Relaxed structures from a DFT study of these cases:
- an O vacancy with 2 N in place of 2 O beside it near the interface of amorphous Al2O3 on amorphous InGaZnO4
- an O vacancy near the interface of amorphous Al2O3 on amorphous InGaZnO4

They can include metastable forms and reference structures, such as a clean host or a free molecule. Learned potentials proposed many of the starting structures, and made any amorphous part.

A periodic cell (Al52Ga20In20N2O155Zn20, charge +1, net moment 1 μB), relaxed in r2SCAN:
269
Lattice="11 0 0 0 11 0 0 0 25.6374" pbc="T T T"
Ga 8.376 3.588 0.158
O 7.468 9.466 0.178
In 2.544 4.037 0.468
O 5.806 7.104 0.644
Zn 3.473 0.63 0.699
Zn 6.821 0.143 0.819
Ga 5.72 5.223 1.073
In 3.719 7.54 1.097
O 1.572 7.84 1.143
O 0.202 0.253 1.208
O 5.784 3.161 1.154
O 9.215 5.008 1.185
In 9.221 9.018 1.166
O 3.88 5.373 1.34
In 10.964 6.396 1.439
O 9.18 2.39 1.546
O 3.346 9.878 1.548
O 2.872 2.246 1.647
Zn 10.697 3.468 1.583
Zn 1.418 9.706 1.657
O 1.037 4.627 2.168
O 5.713 0.307 2.425
O 8.603 10.582 2.416
Ga 5.783 2.144 2.617
O 9.443 7.488 2.739
Ga 10.256 0.312 2.812
O 6.409 5.514 2.861
Zn 8.402 5.717 2.96
O 4.315 7.725 3.111
O 0.285 9.738 3.404
Ga 2.777 2.11 3.462
Zn 8.895 2.808 3.491
In 4.191 9.922 3.497
O 0.934 6.792 3.659
O 7.181 2.09 3.79
O 4.547 2.729 3.888
Zn 4.953 4.746 3.986
Ga 1.334 4.95 4.003
O 2.807 0.418 4.105
Ga 10.622 8.071 4.061
O 9.357 4.513 4.228
Zn 2.801 7.197 4.212
In 7.286 10.928 4.161
O 10.17 1.403 4.269
O 1.575 3.093 4.415
In 6.023 7.349 4.357
O 5.931 9.41 4.517
O 3.173 5.277 4.572
Zn 1.478 10.261 4.939
O 7.86 6.86 5.141
O 2.855 8.896 5.087
O 6.12 4.241 5.546
O 8.696 10.05 5.453
Ga 5.596 2.463 5.553
Zn 0.059 3.111 5.715
O 6.468 0.923 5.913
O 0.84 5.029 5.907
O 10.639 8.223 5.859
In 8.287 4.903 5.981
O 4.99 6.87 6.152
In 9.719 0.611 6.31
In 2.74 4.144 6.436
O 4.011 2.377 6.595
O 9.429 2.712 6.678
In 8.627 8.239 6.651
O 0.793 10.838 6.691
Zn 0.265 6.608 6.816
In 3.814 8.37 6.903
Zn 2.603 0.998 7.129
O 1.354 2.651 7.24
O 4.089 10.461 7.287
Zn 5.634 5.461 7.387
O 9.408 6.3 7.406
O 1.727 7.752 7.615
In 6.321 10.866 7.661
O 7.38 4.478 7.824
O 7.035 8.88 7.85
Ga 0.775 9.362 7.852
O 8.459 0.473 8.048
O 3.991 4.552 8.052
In 8.08 2.577 8.438
O 6.052 1.912 8.598
Ga 4.381 2.753 8.565
O 10.097 9.081 8.627
In 0.324 3.116 8.998
Zn 8.513 5.546 9.03
O 4.161 8.388 9.028
O 3.269 1.236 9.116
Ga 3.837 10.284 9.185
O 5.92 6.176 9.276
O 1.913 9.829 9.322
O 10.941 1.171 9.616
O 9.438 3.802 9.571
Zn 2.267 7.676 9.585
In 6.264 8.204 9.679
O 5.647 10.456 9.802
In 9.353 10.915 9.892
O 1.839 3.957 10.052
Ga 10.006 7.918 10.145
Zn 1.63 0.524 10.197
O 8.34 7.085 10.232
O 4.607 3.44 10.391
Ga 4.717 5.315 10.35
O 0.522 6.955 10.374
Zn 6.106 1.32 10.533
O 8.063 1.493 10.533
O 3.228 6.457 10.767
Ga 2.977 3.011 11.249
O 9.79 9.409 11.286
In 1.323 5.397 11.609
O 2.213 1.429 11.748
In 9.178 2.814 11.694
O 3.388 9.392 11.836
O 5.909 8.533 11.94
O 5.474 5.966 12.02
Zn 7.564 6.283 11.96
Ga 4.248 7.546 11.982
O 10.958 3.735 12.106
O 5.234 1.265 12.232
O 8.157 4.53 12.381
Zn 5.017 10.368 12.37
O 2.913 4.265 12.559
O 10.17 1.155 12.81
Ga 0.991 1.31 13.109
Ga 9.828 8.946 13.076
O 8.328 7.763 13.19
Ga 2.307 9.144 13.334
O 0.581 8.271 13.405
Zn 4.417 4.942 13.452
O 3.291 7.364 13.514
Ga 5.964 2.059 13.686
O 0.66 5.585 13.662
O 7.822 2.202 13.768
Ga 6.724 8.461 13.753
Al 0.01 3.991 13.86
O 1.533 10.771 13.943
O 5.917 3.861 14.023
O 6.28 10.215 14.048
Al 7.793 4.08 14.053
O 1.039 2.652 14.342
Al 0.703 6.978 14.643
O 9.52 9.939 14.568
In 9.332 1.071 14.799
O 9.51 3.874 14.828
O 7.507 5.597 15.031
O 3.136 9.249 15.107
O 5.785 7.634 15.214
Al 3.696 7.529 15.326
O 5.358 1.466 15.371
O 4.182 5.716 15.361
O 10.254 7.234 15.588
Al 1.97 10.446 15.68
Al 6.222 10.943 15.657
Al 5.882 5.698 15.842
O 2.022 6.779 15.753
O 3.103 3.415 15.858
Al 8.7 6.481 16.042
Al 9.868 8.974 16.022
Al 1.418 2.544 16.113
Al 2.523 5.067 16.12
O 7.865 0.292 16.229
O 2.264 1.017 16.314
O 10.563 1.89 16.417
Al 4.636 2.771 16.415
O 0.731 4.275 16.433
O 8.243 8.24 16.36
O 0.483 9.675 16.398
Al 9.883 3.588 16.686
O 5.796 4.104 16.789
O 5.581 9.774 16.797
Al 6.565 8.236 16.926
O 8.119 2.785 17.215
O 8.963 5.141 17.194
O 4.017 7.702 17.277
O 6.69 6.408 17.374
Al 7.345 4.296 17.624
O 2.752 10.168 17.702
Al 7.956 1.138 17.781
Al 4.236 9.344 17.844
O 4.331 1.916 17.916
O 2.637 5.237 17.886
O 1.558 2.533 18.128
Al 1.004 9.577 18.111
Al 2.664 1.049 18.156
Al 2.803 6.907 18.316
Al 1.169 4.322 18.494
O 10.296 3.479 18.575
O 1.412 7.931 18.557
O 10.232 9.078 18.614
O 6.541 0.525 18.676
O 6.826 8.515 18.712
O 9.37 0.808 18.786
Al 10.93 1.799 18.762
O 0.898 0.193 18.891
O 0.136 5.721 18.946
Al 7.267 6.798 19.129
O 7.531 4.695 19.341
Al 9.491 5.014 19.311
Al 10.735 7.422 19.29
Al 5.146 1.484 19.446
O 8.986 6.808 19.395
O 4.633 9.355 19.626
Al 9.543 10.298 19.692
Al 6.458 9.965 19.798
O 3.418 0.853 19.892
O 3.552 6.768 19.911
O 1.91 4.235 20.273
O 6.027 6.378 20.333
O 6.011 2.791 20.408
O 0.473 1.899 20.556
O 8.055 10.181 20.553
Al 6.192 4.618 20.749
Al 4.93 7.755 20.707
Al 1.024 0.173 20.761
O 2.133 9.735 20.828
O 5.635 0.331 20.932
Al 3.024 5.438 20.939
O 0.182 7.465 21.008
Al 3.814 10.43 20.966
O 9.77 4.713 21.101
O 10.496 10.347 21.132
Al 1.361 3.059 21.474
O 6.284 8.748 21.457
O 4.432 4.542 21.567
Al 6.54 1.688 21.749
Al 1.788 8.128 21.713
Al 0.18 5.795 21.819
O 3.728 8.262 21.977
O 1.983 6.277 22.077
Al 7.687 9.52 22.139
O 8.25 2.131 22.254
Al 8.817 3.868 22.344
O 7.236 4.713 22.267
O 2.757 2.435 22.443
O 1.091 0.37 22.578
O 0.63 4.087 22.676
O 3.918 10.907 22.798
Al 4.17 3.392 22.894
Al 10.73 10.152 22.908
O 9.151 9.055 23.031
O 5.622 2.37 23.12
O 7.101 10.985 23.155
Al 2.54 0.879 23.3
O 10.31 6.147 23.353
N 0.919 8.709 23.362
O 5.209 6.346 23.496
Al 4.256 7.755 23.558
Al 6.737 5.65 23.694
Al 8.411 1.172 23.782
Al 5.372 10.734 23.797
Al 9.421 7.528 23.958
O 9.307 3.819 24.105
O 10.031 0.518 24.183
O 7.704 7.083 24.176
O 5.38 9.02 24.216
Al 0.002 4.527 24.25
O 4.057 3.482 24.666
O 3.017 7.676 24.743
Al 1.226 7.583 24.92
O 2.06 0.769 24.958
Al 5.697 2.607 25.018
O 7.514 1.907 25.135
O 6.753 4.538 25.12
Al 6.597 8.122 25.137
O 5.18 0.773 25.244
O 1.093 5.621 25.215
Al 0.372 1.195 25.314
O 0.52 3.016 25.388
N 10.308 7.834 25.531

A periodic cell (Al52Ga20In20N2O155Zn20, charge +1, net moment 1 μB), relaxed in r2SCAN:
269
Lattice="11 0 0 0 11 0 0 0 25.6374" pbc="T T T"
Ga 8.406 3.848 0.213
N 0.105 9.775 0.248
O 7.536 9.548 0.286
In 2.647 3.994 0.532
O 5.737 7.239 0.588
Zn 6.84 0.298 0.722
Zn 3.462 0.557 0.689
O 9.081 5.453 1.034
O 1.449 7.597 1.034
Ga 5.721 5.345 1.073
In 3.663 7.591 1.066
O 5.781 3.286 1.181
In 9.326 9.23 1.213
O 3.87 5.466 1.335
In 0.077 6.065 1.381
Zn 0.021 2.825 1.592
O 9.092 2.791 1.58
O 3.273 9.803 1.617
O 0.357 0.899 1.742
O 3.025 2.216 1.655
Zn 1.37 9.713 1.802
O 0.999 4.355 2.249
O 5.755 0.34 2.386
Ga 5.796 2.177 2.584
O 9.607 7.586 2.551
O 8.728 10.716 2.583
O 6.415 5.618 2.85
Zn 8.438 5.848 2.895
O 4.325 7.736 3.094
Ga 10.357 0.328 3.167
Ga 2.849 2.05 3.466
Zn 8.852 2.928 3.488
O 0.376 9.73 3.526
In 4.249 9.912 3.5
O 0.988 6.687 3.6
O 7.157 2.144 3.829
O 4.585 2.739 3.896
Zn 4.981 4.76 3.965
Ga 1.348 4.854 4.028
Ga 10.701 7.989 4.001
O 2.885 0.377 4.165
O 9.33 4.621 4.224
Zn 2.838 7.144 4.205
In 7.343 10.979 4.208
In 6.04 7.381 4.338
O 10.114 1.535 4.521
O 1.691 3.012 4.474
O 5.988 9.448 4.516
O 3.193 5.243 4.573
O 7.926 6.966 5.047
O 2.916 8.823 5.115
Zn 1.586 10.202 5.053
Ga 5.707 2.486 5.514
O 6.155 4.293 5.515
O 8.771 10.093 5.514
Zn 0.134 2.958 5.715
O 10.663 8.124 5.791
O 0.84 4.939 5.916
In 8.27 5.042 5.95
O 6.596 0.97 5.984
O 5.049 6.856 6.141
In 2.789 4.072 6.41
In 9.768 0.573 6.524
O 4.137 2.358 6.601
In 8.676 8.276 6.645
O 0.823 10.771 6.746
Zn 0.275 6.547 6.791
In 3.844 8.31 6.933
Zn 2.718 0.96 7.121
O 9.721 2.646 7.058
O 1.49 2.557 7.226
O 4.115 10.418 7.309
Zn 5.642 5.421 7.373
O 9.394 6.318 7.413
O 1.73 7.701 7.627
In 6.327 10.843 7.682
O 7.413 4.442 7.769
O 7.022 8.841 7.82
Ga 0.802 9.314 7.91
O 3.998 4.538 8.053
O 8.414 0.424 8.16
In 8.059 2.564 8.502
Ga 4.397 2.73 8.562
O 10.097 9.047 8.614
O 6.057 1.888 8.656
In 0.225 3.062 8.842
Zn 8.494 5.522 9.028
O 4.172 8.339 9.045
O 3.308 1.188 9.139
Ga 3.85 10.237 9.221
O 5.934 6.121 9.273
O 1.933 9.782 9.363
O 10.921 1.121 9.561
O 9.393 3.812 9.645
Zn 2.251 7.629 9.592
In 6.282 8.161 9.664
O 5.662 10.403 9.828
O 1.713 3.9 10.004
In 9.33 10.923 10.003
Zn 1.619 0.528 10.144
Ga 9.979 7.894 10.128
O 8.309 7.072 10.229
Ga 4.687 5.286 10.322
O 4.551 3.419 10.385
O 0.492 6.936 10.383
Zn 6.082 1.285 10.56
O 8.035 1.491 10.601
O 3.199 6.414 10.761
Ga 2.891 2.989 11.181
O 9.765 9.362 11.3
In 1.265 5.353 11.586
O 2.175 1.399 11.728
In 9.163 2.845 11.693
O 3.383 9.356 11.833
Zn 7.515 6.261 11.948
O 5.895 8.474 11.949
O 5.431 5.922 12.01
Ga 4.221 7.503 11.98
O 5.214 1.221 12.248
O 10.921 3.747 12.154
O 8.105 4.52 12.393
Zn 5.015 10.322 12.362
O 2.855 4.222 12.516
O 10.139 1.122 12.778
Ga 0.961 1.281 13.089
Ga 9.805 8.89 13.086
O 8.306 7.712 13.205
Ga 2.289 9.128 13.324
Zn 4.366 4.873 13.411
O 0.564 8.247 13.412
O 3.249 7.347 13.512
Ga 5.938 2.027 13.692
O 0.707 5.56 13.702
O 7.797 2.19 13.799
Ga 6.7 8.417 13.752
Al 0.001 3.991 13.897
O 1.512 10.748 13.939
O 5.871 3.829 14.026
O 6.258 10.171 14.043
Al 7.751 4.057 14.055
O 0.988 2.61 14.339
O 9.483 9.898 14.566
Al 0.7 6.967 14.659
In 9.306 1.022 14.77
O 9.479 3.898 14.836
O 7.457 5.569 15.027
O 3.117 9.229 15.112
O 5.736 7.594 15.211
O 4.133 5.688 15.332
Al 3.674 7.506 15.311
O 5.316 1.427 15.37
O 10.232 7.207 15.58
Al 6.186 10.906 15.645
Al 1.941 10.423 15.681
O 3.064 3.389 15.829
Al 5.83 5.664 15.822
O 2 6.781 15.807
Al 8.68 6.442 16.001
Al 9.824 8.94 16.029
Al 1.385 2.521 16.098
Al 2.511 5.045 16.095
O 7.827 0.271 16.2
O 2.222 0.999 16.31
O 8.2 8.187 16.335
O 10.516 1.872 16.404
Al 4.59 2.74 16.398
O 0.713 4.262 16.406
O 0.44 9.65 16.384
Al 9.806 3.56 16.663
O 5.734 4.08 16.775
O 5.549 9.728 16.78
Al 6.526 8.184 16.916
O 8.059 2.793 17.2
O 8.902 5.134 17.201
O 3.983 7.662 17.298
O 6.628 6.363 17.376
Al 7.268 4.305 17.622
Al 7.887 1.137 17.737
O 2.69 10.146 17.669
Al 4.175 9.329 17.792
O 4.264 1.93 17.91
O 2.62 5.207 17.882
O 1.506 2.519 18.118
Al 0.943 9.57 18.097
Al 2.616 1.044 18.16
Al 2.705 6.89 18.26
Al 1.088 4.332 18.388
O 10.268 3.45 18.505
O 6.446 0.547 18.596
O 1.357 7.941 18.584
O 10.146 9.027 18.575
O 9.316 0.764 18.691
Al 10.867 1.741 18.675
O 6.819 8.481 18.688
O 0.026 5.744 18.77
O 0.839 0.167 18.881
Al 7.214 6.751 19.141
O 7.469 4.71 19.345
Al 9.444 4.967 19.259
Al 10.653 7.389 19.291
Al 5.082 1.502 19.443
O 8.928 6.752 19.549
O 4.584 9.349 19.556
Al 9.461 10.279 19.641
Al 6.389 9.983 19.678
O 3.365 0.852 19.87
O 3.248 6.858 20.017
O 1.67 4.326 20.247
O 5.833 6.339 20.225
O 5.948 2.809 20.404
O 0.293 1.815 20.538
O 7.946 10.318 20.454
Al 4.914 7.793 20.66
O 2.107 9.714 20.732
Al 0.928 0.12 20.793
Al 6.099 4.613 20.776
O 5.577 0.341 20.891
O 9.87 4.294 20.934
Al 2.903 5.338 21.007
O 0.312 7.42 20.972
Al 3.784 10.462 20.962
O 10.413 10.236 21.082
Al 0.496 3.386 21.177
Al 2.073 7.955 21.161
O 6.252 8.752 21.337
O 4.329 4.5 21.602
Al 6.526 1.739 21.769
O 3.757 8.387 21.906
Al 7.446 9.762 22.038
Al 0.301 6.005 22.13
O 2.069 6.349 22.218
O 8.173 2.386 22.273
O 7.164 4.906 22.263
Al 8.829 4.213 22.415
O 0.999 0.105 22.62
O 2.569 2.414 22.668
O 0.569 4.233 22.717
O 9.672 6.047 22.825
O 3.834 10.942 22.773
Al 4.008 3.308 22.931
O 8.812 9.184 22.873
Al 10.466 10.116 22.906
O 7.006 0.234 23.042
O 5.524 2.362 23.123
Al 2.382 0.828 23.335
O 5.144 6.579 23.521
Al 9.287 7.61 23.478
Al 4.246 8.036 23.549
Al 6.651 5.822 23.715
Al 8.41 1.432 23.769
N -0.001 8.383 23.769
Al 5.306 10.977 23.752
O 9.862 0.485 24.1
O 5.49 9.232 24.147
O 9.336 3.747 24.162
O 7.725 7.191 24.258
Al 0.125 3.88 24.361
O 4.099 3.601 24.692
O 2.965 8.236 24.711
O 2.06 0.425 25.002
Al 5.7 2.72 25.037
O 6.736 4.662 25.105
Al 6.623 8.281 25.15
Al 1.25 8.445 25.082
O 7.465 1.992 25.173
O 5.138 0.875 25.276
O 0.473 2.464 25.301
O 0.979 5.086 25.307
Al 0.309 0.652 25.45

A periodic cell (Al52Ga20In20N2O155Zn20, charge +2), relaxed in r2SCAN:
269
Lattice="11 0 0 0 11 0 0 0 25.6374" pbc="T T T"
N 10.895 9.617 0.075
Ga 8.342 3.861 0.223
O 7.481 9.48 0.289
In 2.574 3.854 0.47
Zn 6.763 0.248 0.591
O 5.755 7.114 0.586
Zn 3.52 0.503 0.717
O 9.116 5.444 0.958
O 5.782 3.211 1.124
Ga 5.661 5.23 1.056
In 3.714 7.528 1.079
O 1.496 7.556 1.102
O 3.805 5.369 1.251
In 9.22 9.202 1.323
O 0.172 0.877 1.507
O 9.013 2.782 1.537
Zn 10.935 2.843 1.462
Zn 1.35 9.476 1.503
O 3.272 9.711 1.527
In 0.061 6.075 1.55
O 3.011 2.143 1.657
O 5.568 0.345 2.151
O 0.983 4.323 2.226
Ga 5.826 2.108 2.553
O 9.633 7.532 2.58
O 6.407 5.557 2.819
Zn 8.392 5.772 2.824
O 8.777 10.61 2.765
Ga 10.449 0.31 3.111
O 4.406 7.722 3.095
O 0.471 9.703 3.386
In 4.345 9.913 3.398
Ga 2.942 2.016 3.464
Zn 8.86 2.866 3.481
O 1.029 6.645 3.619
O 7.165 2.005 3.822
O 4.662 2.725 3.884
Zn 5.036 4.746 4.013
Ga 1.382 4.788 4.02
Ga 10.78 7.994 3.992
O 2.989 0.339 4.153
O 9.275 4.611 4.152
Zn 2.907 7.124 4.229
O 10.186 1.605 4.334
In 6.124 7.426 4.338
O 6.128 9.513 4.412
O 1.778 2.967 4.464
In 7.595 10.982 4.501
O 3.225 5.223 4.561
Zn 1.659 10.15 4.952
O 7.996 7.025 5.076
O 3.023 8.801 5.122
Ga 5.791 2.441 5.508
O 6.231 4.253 5.524
Zn 0.167 2.703 5.659
O 10.796 8.123 5.777
O 0.831 4.831 5.884
In 8.308 5.071 5.916
O 8.972 10.196 5.865
O 5.152 6.824 6.124
O 6.762 1.033 6.156
In 2.812 4.001 6.354
O 4.197 2.306 6.561
Zn 0.371 6.484 6.721
In 8.794 8.263 6.719
O 1.045 10.693 6.731
In 3.996 8.305 6.929
Zn 2.826 0.871 7.055
O 9.781 2.481 7.131
In 9.998 0.355 7.245
O 1.546 2.469 7.175
O 4.273 10.398 7.343
Zn 5.691 5.383 7.388
O 9.492 6.292 7.369
O 1.898 7.567 7.582
O 7.505 4.468 7.772
O 7.064 8.827 7.838
Ga 0.977 9.163 7.795
In 6.44 10.861 7.836
O 4.015 4.503 7.999
O 10.245 8.987 8.45
In 8.085 2.595 8.544
Ga 4.41 2.714 8.515
O 8.399 0.387 8.616
O 6.079 1.927 8.693
In 0.279 3.052 8.733
Zn 8.583 5.59 8.999
O 3.335 1.183 9.112
O 4.275 8.327 9.06
Ga 3.925 10.227 9.239
O 10.918 1.006 9.334
O 5.997 6.083 9.306
O 2.024 9.734 9.305
O 9.536 3.902 9.617
Zn 2.352 7.647 9.574
In 6.354 8.147 9.68
Zn 1.634 0.501 10.011
O 1.653 3.843 10.041
O 5.668 10.453 9.971
Ga 10.054 8.033 10.072
O 8.398 7.141 10.211
O 4.555 3.407 10.373
Ga 4.76 5.269 10.373
O 0.564 7.05 10.378
In 9.359 0.307 10.59
Zn 6.046 1.493 10.621
O 7.978 1.887 10.739
O 3.245 6.403 10.755
Ga 2.906 2.956 11.158
O 9.848 9.424 11.342
In 1.374 5.428 11.487
O 2.113 1.378 11.638
In 9.273 3.247 11.664
O 3.414 9.325 11.829
Zn 7.516 6.369 11.953
Ga 4.253 7.502 12.015
O 5.946 8.446 11.972
O 5.419 5.92 12.055
Zn 5.09 10.333 12.248
O 5.174 1.258 12.292
O 10.826 4.383 12.389
O 7.976 4.613 12.43
O 10.147 1.275 12.46
O 2.834 4.207 12.48
Ga 0.95 1.25 13.031
Ga 9.856 8.814 13.108
O 8.322 7.727 13.231
Ga 2.293 9.084 13.298
Zn 4.315 4.869 13.436
O 3.236 7.345 13.534
O 0.576 8.088 13.452
Ga 5.924 2.045 13.733
Ga 6.723 8.455 13.795
O 7.787 2.228 13.863
O 1.396 10.684 13.863
O 6.3 10.215 14.038
O 5.832 3.846 14.076
Al 0.071 4.117 14.108
Al 7.726 4.094 14.094
O 0.868 2.553 14.291
O 1.226 5.4 14.389
O 9.509 9.935 14.518
In 9.252 1.042 14.76
O 9.457 3.99 14.861
Al 0.753 7.005 14.872
O 7.409 5.582 15.067
O 3.112 9.281 15.066
O 5.694 7.611 15.189
O 4.06 5.705 15.322
Al 3.714 7.564 15.33
O 5.298 1.441 15.399
O 10.193 7.223 15.641
Al 1.882 10.416 15.62
Al 6.186 10.929 15.657
O 2.966 3.364 15.796
Al 5.762 5.629 15.824
Al 2.363 5.047 15.934
Al 9.749 8.987 16.046
Al 1.287 2.468 16.101
Al 8.62 6.451 16.058
O 2.035 7.008 16.081
O 7.841 0.246 16.228
O 2.16 0.971 16.28
O 10.425 1.843 16.331
O 8.12 8.219 16.291
Al 4.506 2.752 16.395
O 0.409 9.645 16.352
O 0.571 4.153 16.486
Al 9.761 3.533 16.708
O 5.668 4.076 16.805
O 5.514 9.762 16.766
Al 6.436 8.181 16.906
O 8.022 2.796 17.193
O 8.888 5.126 17.24
O 4.074 7.694 17.285
O 6.616 6.351 17.357
Al 7.228 4.305 17.624
O 2.655 10.148 17.682
Al 7.895 1.144 17.756
O 2.542 5.178 17.773
Al 4.159 9.357 17.8
O 4.211 1.907 17.901
Al 2.606 6.906 18.007
Al 2.578 1.024 18.147
O 1.435 2.455 18.133
Al 0.903 9.59 18.07
Al 1.085 4.287 18.416
O 10.098 9.07 18.517
O 6.446 0.543 18.59
O 10.208 3.435 18.61
O 1.317 7.972 18.596
O 6.742 8.475 18.673
O 9.299 0.828 18.782
O 0.066 5.731 18.848
O 0.774 0.141 18.93
Al 10.861 1.781 18.888
Al 7.171 6.759 19.11
Al 9.424 5.018 19.236
Al 10.618 7.418 19.241
O 7.452 4.696 19.346
Al 5.067 1.497 19.422
O 8.895 6.809 19.388
O 4.558 9.359 19.556
Al 9.464 10.294 19.648
Al 6.373 9.977 19.681
O 3.303 0.865 19.877
O 3.236 6.862 19.851
O 1.843 4.165 20.208
O 5.823 6.314 20.211
O 5.966 2.758 20.406
O 7.945 10.245 20.448
Al 4.886 7.772 20.593
O 0.417 1.798 20.669
Al 6.109 4.579 20.739
O 2.116 9.666 20.724
Al 0.951 0.041 20.8
O 5.521 0.312 20.832
Al 2.961 5.369 20.838
O 0.186 7.479 20.947
Al 3.772 10.454 20.914
O 9.758 4.764 21.019
Al 2.017 7.88 21.018
O 10.39 10.275 21.119
O 6.229 8.711 21.341
Al 1.318 3.033 21.466
O 4.337 4.499 21.534
Al 6.527 1.596 21.767
Al 0.136 5.813 21.795
O 3.717 8.223 21.875
O 1.948 6.256 21.995
Al 7.507 9.641 22.036
O 8.228 2.237 22.163
Al 8.769 3.969 22.222
O 7.211 4.824 22.229
O 2.638 2.352 22.5
O 1.05 0.021 22.647
O 0.582 4.122 22.613
O 3.826 10.874 22.745
Al 4.091 3.329 22.864
O 8.932 9.107 22.888
Al 10.468 10.156 22.938
O 6.907 0.083 22.95
O 5.591 2.411 23.063
Al 2.423 0.766 23.348
O 10.164 6.141 23.281
O 5.231 6.426 23.455
Al 4.268 7.824 23.478
Al 6.753 5.749 23.682
Al 5.305 10.778 23.703
Al 8.669 1.761 23.837
Al 9.425 7.646 23.759
O 9.291 3.615 24.043
O 9.975 0.608 24.1
Al 0.021 4.415 24.237
O 5.409 9.068 24.18
O 7.776 7.146 24.263
N 10.936 8.653 24.484
O 4.057 3.504 24.626
O 2.99 7.783 24.644
Al 1.32 7.415 24.931
O 2.012 0.601 25.023
Al 5.686 2.631 24.961
O 5.098 0.81 25.13
O 7.46 1.939 25.11
O 6.757 4.611 25.079
O 0.911 5.685 25.149
Al 6.605 8.176 25.157
O 0.694 3.118 25.304
Al 0.283 0.465 25.412
